Relaxed structures: Pm-3m YPd3(100) on I4/mmm MoSi2(001)

5 cells of YPd3(100) on 8 of MoSi2(001), with [02-1] along [110]; the film is strained by −0.9% and −0.9% in the plane and +1.0% along its normal. The learned potential PET-MAD placed the film on the substrate, for up to three pairs of terminations. DFT then relaxed up to 6 Å on each side of the interface, with the rest of the substrate held and the rest of the film rigid, and the same atoms of each slab alone.

The interface (24 Mo, 45 Pd, 48 Si and 15 Y atoms), relaxed in r2SCAN+rVV10:
132
Lattice="6.3958 6.3958 0 -6.3958 6.3958 0 0 0 35.84" pbc="T T F"
Si -1.597 1.596 6.771
Si -4.794 4.794 6.771
Si -1.596 4.794 6.771
Si 1.601 4.794 6.771
Si -4.794 7.992 6.771
Si -1.596 7.992 6.771
Si 1.601 7.992 6.771
Si -1.596 11.19 6.771
Mo 0 3.196 8.011
Mo -3.198 6.394 8.011
Mo 0 6.394 8.011
Mo 3.198 6.394 8.011
Mo -3.198 9.592 8.011
Mo 0 9.592 8.011
Mo 3.198 9.592 8.011
Mo 0 12.79 8.011
Si -1.598 1.598 9.267
Si -4.796 4.796 9.267
Si -1.598 4.795 9.267
Si 1.599 4.796 9.267
Si -4.796 7.993 9.267
Si -1.598 7.993 9.267
Si 1.599 7.993 9.267
Si -1.599 11.191 9.267
Si 0 0 10.57
Si -3.198 3.198 10.57
Si 0 3.198 10.57
Si 3.198 3.198 10.57
Si -3.198 6.396 10.57
Si 0 6.396 10.57
Si 3.198 6.396 10.57
Si 0 9.594 10.57
Mo -1.599 1.599 11.842
Mo 1.599 1.599 11.842
Mo -4.797 4.797 11.842
Mo -1.599 4.797 11.842
Mo 1.599 4.797 11.842
Mo 4.797 4.797 11.842
Mo -1.599 7.995 11.842
Mo 1.599 7.995 11.842
Si 0 3.198 13.142
Si -3.198 6.396 13.104
Si -0.001 6.398 13.137
Si 3.198 6.396 13.104
Si -3.195 9.594 13.138
Si 0 9.594 13.148
Si 3.195 9.593 13.138
Si 0.001 12.789 13.138
Si -1.545 1.613 14.473
Si 1.585 1.654 14.472
Si -1.586 4.742 14.473
Si 1.544 4.783 14.472
Si -1.548 8.01 14.478
Si 1.583 8.045 14.479
Si -1.584 11.143 14.479
Si 1.548 11.178 14.479
Mo -3.198 6.396 15.614
Mo 3.198 6.396 15.614
Mo -3.199 3.201 15.72
Mo 0.002 6.395 15.72
Mo 6.393 6.397 15.72
Mo -3.198 9.591 15.72
Mo -0.001 3.198 15.901
Mo -0.001 9.594 15.859
Si 1.905 4.824 17.011
Si -1.628 5.103 17.012
Si -4.768 7.693 17.008
Si 4.489 7.967 17.012
Si -4.488 4.817 17.053
Si 4.778 5.106 17.053
Si 1.619 7.685 17.053
Si -1.907 7.974 17.052
Pd -0.343 1.311 18.604
Pd 1.892 2.85 18.611
Pd -1.89 3.543 18.608
Pd 0.345 5.082 18.607
Pd -3.199 6.397 18.556
Pd 3.198 6.394 18.556
Pd -0.309 7.65 18.608
Pd 1.938 9.284 18.607
Pd -1.937 9.902 18.606
Pd 0.31 11.534 18.609
Pd 0 3.197 20.748
Pd -3.832 4.512 20.774
Y 2.571 4.486 20.823
Y -1.289 5.767 20.822
Pd 5.082 5.762 20.775
Y -5.107 7.023 20.822
Pd 1.315 7.028 20.775
Pd -2.564 8.278 20.774
Y 3.826 8.304 20.822
Y 0 9.592 20.802
Pd -0.638 1.282 22.819
Pd 1.916 2.559 22.819
Pd -1.915 3.835 22.819
Pd 0.639 5.112 22.819
Pd -3.197 6.395 22.839
Pd 3.198 6.395 22.84
Pd -0.63 7.673 22.821
Pd 1.92 8.963 22.821
Pd -1.918 10.223 22.822
Pd 0.631 11.512 22.821
Pd 0.001 3.198 24.882
Pd -3.837 4.477 24.882
Y 2.559 4.475 24.872
Y -1.279 5.755 24.872
Pd 5.117 5.756 24.882
Y -5.116 7.034 24.872
Pd 1.28 7.035 24.882
Pd -2.558 8.314 24.882
Y 3.838 8.313 24.872
Y 0.001 9.592 24.872
Pd -0.64 1.278 26.96
Pd 1.919 2.556 26.961
Pd -1.918 3.836 26.961
Pd 0.639 5.116 26.96
Pd -3.198 6.395 26.96
Pd 3.199 6.394 26.961
Pd -0.639 7.673 26.961
Pd 1.919 8.953 26.96
Pd -1.919 10.232 26.96
Pd 0.64 11.511 26.961
Pd 0 3.198 28.83
Pd -3.838 4.477 28.83
Pd 5.116 5.756 28.83
Pd 1.279 7.036 28.83
Pd -2.559 8.315 28.83
Y 2.557 4.481 29.083
Y -1.28 5.76 29.083
Y -5.118 7.039 29.083
Y 3.836 8.319 29.083
Y -0.001 9.598 29.083

The strained slab of Pm-3m YPd3(100) alone (45 Pd and 15 Y atoms), relaxed in r2SCAN+rVV10:
60
Lattice="6.3958 6.3958 0 -6.3958 6.3958 0 0 0 24" pbc="T T F"
Pd -0.638 1.279 6.853
Pd 1.92 2.558 6.853
Pd -1.918 3.837 6.853
Pd 0.641 5.117 6.853
Pd -3.196 6.396 6.853
Pd 3.199 6.396 6.853
Pd -0.638 7.675 6.853
Pd 1.92 8.954 6.853
Pd -1.917 10.233 6.853
Pd 0.641 11.512 6.853
Y 2.561 4.475 8.823
Y -1.276 5.755 8.823
Y -5.114 7.034 8.823
Y 3.841 8.313 8.823
Y 0.003 9.592 8.823
Pd 0.003 3.197 8.854
Pd -3.835 4.477 8.854
Pd 5.12 5.756 8.854
Pd 1.282 7.035 8.854
Pd -2.555 8.314 8.854
Pd -0.637 1.276 10.908
Pd 1.922 2.555 10.909
Pd -1.916 3.834 10.909
Pd 0.643 5.114 10.908
Pd -3.195 6.393 10.908
Pd 3.201 6.393 10.909
Pd -0.636 7.672 10.909
Pd 1.922 8.951 10.908
Pd -1.916 10.23 10.908
Pd 0.643 11.509 10.909
Pd 0.005 3.194 12.945
Pd -3.833 4.474 12.945
Y 2.563 4.472 12.936
Y -1.274 5.751 12.936
Pd 5.122 5.753 12.945
Y -5.112 7.03 12.936
Pd 1.284 7.032 12.945
Pd -2.553 8.311 12.945
Y 3.842 8.309 12.936
Y 0.005 9.589 12.936
Pd -0.635 1.275 15.024
Pd 1.924 2.553 15.025
Pd -1.914 3.832 15.025
Pd 0.644 5.113 15.024
Pd -3.194 6.392 15.024
Pd 3.203 6.391 15.025
Pd -0.635 7.67 15.025
Pd 1.923 8.95 15.024
Pd -1.915 10.229 15.024
Pd 0.644 11.507 15.025
Pd 0.004 3.195 16.894
Pd -3.834 4.474 16.894
Pd 5.12 5.753 16.894
Pd 1.283 7.032 16.894
Pd -2.555 8.311 16.894
Y 2.561 4.478 17.147
Y -1.276 5.757 17.147
Y -5.114 7.036 17.147
Y 3.841 8.315 17.147
Y 0.003 9.594 17.147

The interface (24 Mo, 45 Pd, 48 Si and 15 Y atoms), relaxed in r2SCAN+rVV10:
132
Lattice="6.3958 6.3958 0 -6.3958 6.3958 0 0 0 35.84" pbc="T T F"
Si -1.597 1.596 6.618
Si -4.794 4.794 6.618
Si -1.596 4.794 6.618
Si 1.601 4.794 6.618
Si -4.794 7.992 6.618
Si -1.596 7.992 6.618
Si 1.601 7.992 6.618
Si -1.596 11.19 6.618
Mo 0 3.196 7.858
Mo -3.198 6.394 7.858
Mo 0 6.394 7.858
Mo 3.198 6.394 7.858
Mo -3.198 9.592 7.858
Mo 0 9.592 7.858
Mo 3.198 9.592 7.858
Mo 0 12.79 7.858
Si -1.598 1.598 9.114
Si -4.796 4.796 9.114
Si -1.598 4.795 9.114
Si 1.599 4.796 9.114
Si -4.796 7.993 9.114
Si -1.598 7.993 9.114
Si 1.599 7.993 9.114
Si -1.599 11.191 9.114
Si 0 0 10.418
Si -3.198 3.198 10.418
Si 0 3.198 10.418
Si 3.198 3.198 10.418
Si -3.198 6.396 10.418
Si 0 6.396 10.418
Si 3.198 6.396 10.418
Si 0 9.594 10.418
Mo -1.599 1.599 11.689
Mo 1.599 1.599 11.689
Mo -4.797 4.797 11.689
Mo -1.599 4.797 11.689
Mo 1.599 4.797 11.689
Mo 4.797 4.797 11.689
Mo -1.599 7.995 11.689
Mo 1.599 7.995 11.689
Si 0.002 0.018 12.987
Si -0.01 3.189 12.993
Si -3.192 6.39 12.981
Si -0.006 6.376 12.989
Si 3.193 6.402 12.98
Si -3.183 9.591 12.981
Si 0.001 9.605 12.993
Si 3.179 9.594 12.984
Si -1.625 4.744 14.329
Si -4.823 4.842 14.319
Si 1.605 4.774 14.284
Si 4.813 4.817 14.289
Si -4.755 8.021 14.302
Si -1.553 7.973 14.301
Si 1.547 7.976 14.303
Si 4.765 8.012 14.316
Mo 0.031 0.072 15.547
Mo -3.144 9.569 15.549
Mo 3.092 9.593 15.543
Mo -0.028 3.172 15.638
Mo -0.01 6.318 15.572
Mo -3.147 6.393 15.553
Mo 3.162 6.407 15.562
Mo -0.014 9.633 15.633
Si 1.753 4.628 16.748
Si 4.811 5.05 16.751
Si -4.641 7.944 16.834
Si 1.47 7.868 16.842
Si -1.529 7.967 16.826
Si -1.789 4.66 16.947
Si -4.732 4.951 16.927
Si 4.536 8.096 16.869
Pd 2.231 2.983 18.734
Pd 3.72 6.529 18.683
Pd -0.137 7.961 18.846
Y -2.87 6.616 19.021
Y 2.529 9.278 19.031
Y -0.151 1.457 19.12
Pd -1.424 4.115 19.232
Y 0.951 5.53 19.199
Y -1.518 10.273 19.209
Pd 1.034 11.668 19.203
Pd 2.963 4.737 21.031
Pd -2.102 2.114 21.097
Pd 0.484 3.421 21.088
Pd 5.493 5.965 21.073
Pd -0.88 6.071 21.147
Pd -4.692 7.271 21.121
Pd 1.77 7.316 21.071
Pd -2.196 8.51 21.12
Pd 0.439 9.757 21.11
Pd -3.404 4.713 21.158
Pd -1.477 4.062 23.136
Pd 1.043 11.736 23.138
Y -0.218 1.504 23.194
Pd 2.342 2.799 23.159
Y 1.068 5.356 23.183
Y -2.786 6.621 23.228
Pd 3.616 6.617 23.15
Pd -0.213 7.909 23.167
Y 2.351 9.181 23.206
Y -1.503 10.46 23.183
Pd -2.136 2.148 25.205
Pd 0.423 3.427 25.205
Pd -3.415 4.706 25.205
Pd 2.981 4.706 25.205
Pd -0.856 5.985 25.205
Pd 5.539 5.985 25.205
Pd -4.694 7.264 25.205
Pd 1.702 7.265 25.205
Pd -2.136 8.544 25.205
Pd 0.423 9.823 25.205
Y -0.215 1.51 27.29
Pd 2.342 2.791 27.259
Pd -1.495 4.07 27.259
Pd -5.333 5.349 27.259
Y 1.064 5.348 27.29
Y -2.773 6.627 27.29
Pd 3.622 6.628 27.259
Pd -0.216 7.907 27.259
Y 2.343 9.185 27.29
Y -1.494 10.464 27.29
Pd -2.136 2.152 29.26
Pd 0.422 3.431 29.26
Pd -3.415 4.71 29.26
Pd 2.981 4.71 29.26
Pd -0.857 5.989 29.26
Pd 5.539 5.989 29.26
Pd -4.694 7.268 29.26
Pd 1.701 7.268 29.26
Pd -2.136 8.547 29.26
Pd 0.423 9.827 29.26

The strained slab of Pm-3m YPd3(100) alone (45 Pd and 15 Y atoms), relaxed in r2SCAN+rVV10:
60
Lattice="6.3958 6.3958 0 -6.3958 6.3958 0 0 0 24" pbc="T T F"
Y -0.248 1.5 6.923
Y 1.031 5.338 6.923
Y -2.807 6.617 6.923
Y 2.31 9.175 6.923
Y -1.528 10.454 6.923
Pd 2.31 2.779 7.094
Pd -1.528 4.058 7.094
Pd 3.589 6.616 7.094
Pd -0.249 7.896 7.094
Pd 1.031 11.733 7.094
Pd 0.391 3.419 8.984
Pd -3.446 4.698 8.984
Pd 2.949 4.698 8.984
Pd -0.888 5.977 8.984
Pd 5.508 5.977 8.984
Pd -4.726 7.256 8.984
Pd 1.67 7.256 8.984
Pd -2.167 8.535 8.984
Pd 4.229 8.535 8.984
Pd 0.391 9.814 8.984
Pd 2.31 2.779 11.045
Pd -1.528 4.058 11.045
Pd 3.589 6.616 11.045
Pd -0.248 7.895 11.045
Pd 1.031 11.733 11.045
Y -0.248 1.5 11.068
Y 1.031 5.337 11.068
Y -2.807 6.616 11.068
Y 2.31 9.175 11.068
Y -1.527 10.454 11.068
Pd 0.391 3.418 13.091
Pd -3.446 4.697 13.091
Pd 2.95 4.697 13.091
Pd -0.888 5.976 13.091
Pd 5.508 5.976 13.091
Pd -4.725 7.255 13.091
Pd 1.671 7.255 13.091
Pd -2.167 8.534 13.091
Pd 4.229 8.534 13.091
Pd 0.391 9.813 13.091
Pd 2.311 2.781 15.145
Pd -1.526 4.06 15.145
Pd 3.59 6.619 15.145
Pd -0.247 7.898 15.145
Pd 1.032 11.735 15.145
Y -0.247 1.501 15.176
Y 1.033 5.339 15.176
Y -2.805 6.618 15.176
Y 2.312 9.176 15.176
Y -1.526 10.455 15.176
Pd 0.391 3.421 17.146
Pd -3.447 4.701 17.146
Pd 2.95 4.701 17.146
Pd -0.888 5.98 17.146
Pd 5.507 5.98 17.146
Pd -4.725 7.259 17.146
Pd 1.67 7.259 17.146
Pd -2.167 8.538 17.146
Pd 4.229 8.538 17.146
Pd 0.391 9.817 17.146
